Relaxed structures: R-3m RbErS2(0001) on P63/mmc MoTe2(0001)

6 cells of RbErS2(0001) on 8 of MoTe2(0001), with [1-100] along [11-20]; the film is strained by +2.4% and +2.4% in the plane and −1.6% along its normal. The learned potential PET-MAD placed the film on the substrate, for up to three pairs of terminations. DFT then relaxed up to 6 Å on each side of the interface, with the rest of the substrate held and the rest of the film rigid, and the same atoms of each slab alone.

The interface (18 Er, 32 Mo, 18 Rb, 36 S and 64 Te atoms), relaxed in r2SCAN+rVV10:
168
Lattice="7.0916 0 0 0 12.2831 0 0 0 64" pbc="T T F"
Te 1.768 1.024 6.861
Te 5.314 1.024 6.861
Te 3.541 4.094 6.861
Te 7.087 4.094 6.861
Te 1.768 7.165 6.861
Te 5.314 7.165 6.861
Te 3.541 10.236 6.861
Te 7.087 10.236 6.861
Mo 3.539 2.048 8.651
Mo 7.085 2.048 8.651
Mo 1.766 5.119 8.651
Mo 5.312 5.119 8.651
Mo 3.539 8.19 8.651
Mo 7.085 8.19 8.651
Mo 1.766 11.26 8.651
Mo 5.312 11.26 8.651
Te 1.767 1.024 10.445
Te 5.313 1.024 10.445
Te 3.54 4.094 10.445
Te 7.086 4.094 10.445
Te 1.767 7.165 10.445
Te 5.313 7.165 10.445
Te 3.54 10.236 10.445
Te 7.086 10.236 10.445
Te 0 2.047 13.923
Te 3.546 2.047 13.923
Te 1.773 5.118 13.923
Te 5.319 5.118 13.923
Te 0 8.189 13.923
Te 3.546 8.189 13.923
Te 1.773 11.259 13.923
Te 5.319 11.259 13.923
Mo 1.773 1.024 15.718
Mo 5.319 1.024 15.718
Mo 0 4.094 15.718
Mo 3.546 4.094 15.718
Mo 1.773 7.165 15.718
Mo 5.319 7.165 15.718
Mo 0 10.236 15.718
Mo 3.546 10.236 15.718
Te 0 2.047 17.513
Te 3.546 2.047 17.513
Te 1.773 5.118 17.513
Te 5.319 5.118 17.513
Te 0 8.189 17.513
Te 3.546 8.189 17.513
Te 1.773 11.259 17.513
Te 5.319 11.259 17.513
Te 1.773 1.024 21.042
Te 5.319 1.024 21.042
Te 0 4.094 21.042
Te 3.546 4.094 21.042
Te 1.773 7.165 21.042
Te 5.319 7.165 21.042
Te 0 10.236 21.042
Te 3.546 10.236 21.042
Mo 0 2.047 22.838
Mo 3.546 2.047 22.838
Mo 1.773 5.118 22.838
Mo 5.319 5.118 22.838
Mo 0 8.189 22.838
Mo 3.546 8.189 22.838
Mo 1.773 11.259 22.838
Mo 5.319 11.259 22.838
Te 1.773 1.024 24.633
Te 5.319 1.024 24.633
Te 0 4.094 24.633
Te 3.546 4.094 24.633
Te 1.773 7.165 24.633
Te 5.319 7.165 24.633
Te 0 10.236 24.633
Te 3.546 10.236 24.633
Te 0.002 2.057 28.109
Te 3.536 2.051 28.12
Te 1.768 5.123 28.124
Te 5.32 5.119 28.135
Te 0 8.18 28.123
Te 3.541 8.183 28.133
Te 1.771 11.256 28.107
Te 5.325 11.256 28.121
Mo 1.755 1.012 29.911
Mo 5.328 1.037 29.901
Mo 0.01 4.088 29.925
Mo 3.533 4.101 29.919
Mo 1.762 7.159 29.931
Mo 5.324 7.171 29.928
Mo 0.018 10.225 29.915
Mo 3.535 10.245 29.911
Te 3.534 2.035 31.677
Te 7.089 2.043 31.714
Te 1.773 5.116 31.727
Te 5.318 5.109 31.703
Te 3.541 8.201 31.701
Te 7.09 8.192 31.726
Te 1.773 11.26 31.715
Te 5.33 11.268 31.669
Rb 4.586 2.725 35.187
Rb 4.541 6.798 35.173
Rb 4.438 10.872 35.211
S 5.698 0.651 37.261
S 2.191 2.704 37.274
S 5.711 4.759 37.268
S 2.187 6.803 37.281
S 5.697 8.847 37.267
S 2.166 10.892 37.31
Er 6.928 2.704 38.644
Er 6.926 6.802 38.648
Er 3.33 0.662 38.691
Er 3.335 4.753 38.684
Er 3.329 8.842 38.699
Er 6.911 10.893 38.653
S 0.972 0.663 40.105
S 4.552 2.707 40.105
S 0.978 4.75 40.1
S 4.55 6.797 40.11
S 0.971 8.844 40.11
S 4.544 10.895 40.114
Rb 5.715 0.658 42.415
Rb 2.17 2.705 42.415
Rb 5.715 4.752 42.415
Rb 2.17 6.8 42.415
Rb 5.715 8.847 42.415
Rb 2.17 10.894 42.415
S 3.351 0.658 44.734
S 6.897 2.705 44.734
S 3.351 4.752 44.734
S 6.897 6.8 44.734
S 3.351 8.847 44.734
S 6.897 10.894 44.734
Er 0.988 0.658 46.157
Er 4.534 2.705 46.157
Er 0.988 4.753 46.157
Er 4.534 6.8 46.157
Er 0.988 8.847 46.157
Er 4.534 10.894 46.157
S 5.715 0.657 47.579
S 2.169 2.704 47.579
S 5.715 4.752 47.579
S 2.169 6.799 47.579
S 5.715 8.846 47.579
S 2.169 10.893 47.579
Rb 3.352 0.658 49.899
Rb 6.897 2.705 49.899
Rb 3.352 4.752 49.899
Rb 6.897 6.8 49.899
Rb 3.352 8.847 49.899
Rb 6.897 10.894 49.899
S 1.002 0.658 52.196
S 4.514 2.705 52.197
S 1.002 4.752 52.196
S 4.514 6.799 52.197
S 1.002 8.846 52.196
S 4.514 10.893 52.197
Er 5.736 0.654 53.637
Er 5.736 4.749 53.637
Er 5.736 8.843 53.637
Er 2.146 2.7 53.688
Er 2.146 6.795 53.688
Er 2.146 10.889 53.688
S 3.364 0.656 55.124
S 6.886 2.704 55.097
S 3.364 4.75 55.124
S 6.886 6.799 55.097
S 3.364 8.845 55.124
S 6.886 10.893 55.097
Rb 4.554 2.701 57.158
Rb 4.554 6.795 57.158
Rb 4.554 10.89 57.158

The strained slab of R-3m RbErS2(0001) alone (18 Er, 18 Rb and 36 S atoms), relaxed in r2SCAN+rVV10:
72
Lattice="7.0916 0 0 0 12.2831 0 0 0 35.84" pbc="T T F"
Rb 4.51 2.705 7.012
Rb 4.51 6.797 7.011
Rb 4.509 10.893 7.011
S 5.706 0.657 8.993
S 2.176 2.705 9.02
S 5.706 4.752 8.994
S 2.176 6.799 9.02
S 5.706 8.846 8.993
S 2.176 10.893 9.02
Er 3.326 0.657 10.45
Er 6.925 2.704 10.407
Er 6.925 6.799 10.407
Er 3.326 8.846 10.45
Er 6.925 10.893 10.406
Er 3.326 4.751 10.45
S 0.971 0.657 11.851
S 4.551 2.704 11.852
S 0.971 4.752 11.852
S 4.551 6.799 11.852
S 0.971 8.846 11.851
S 4.551 10.893 11.852
Rb 5.716 0.658 14.177
Rb 2.17 2.705 14.177
Rb 5.716 4.752 14.177
Rb 2.17 6.799 14.177
Rb 5.716 8.847 14.177
Rb 2.17 10.894 14.177
S 3.352 0.658 16.497
S 6.897 2.705 16.497
S 3.352 4.752 16.497
S 6.897 6.8 16.497
S 3.352 8.847 16.497
S 6.897 10.894 16.497
Er 0.989 0.658 17.919
Er 4.535 2.705 17.919
Er 0.989 4.752 17.919
Er 4.535 6.8 17.919
Er 0.989 8.847 17.919
Er 4.535 10.894 17.919
S 5.716 0.657 19.342
S 2.17 2.704 19.342
S 5.716 4.752 19.342
S 2.17 6.799 19.342
S 5.716 8.846 19.342
S 2.17 10.893 19.342
Rb 3.352 0.658 21.662
Rb 6.898 2.705 21.662
Rb 3.352 4.752 21.662
Rb 6.898 6.799 21.662
Rb 3.352 8.847 21.662
Rb 6.898 10.894 21.662
S 1.003 0.658 23.959
S 4.515 2.705 23.959
S 1.003 4.752 23.959
S 4.515 6.799 23.959
S 1.003 8.846 23.959
S 4.515 10.893 23.959
Er 5.736 0.654 25.4
Er 5.736 4.748 25.4
Er 5.736 8.843 25.4
Er 2.146 2.7 25.45
Er 2.146 6.795 25.45
Er 2.146 10.889 25.45
S 3.365 0.656 26.886
S 6.887 2.704 26.86
S 3.365 4.75 26.886
S 6.887 6.799 26.86
S 3.365 8.844 26.886
S 6.887 10.893 26.86
Rb 4.554 2.701 28.921
Rb 4.554 6.795 28.921
Rb 4.554 10.89 28.921
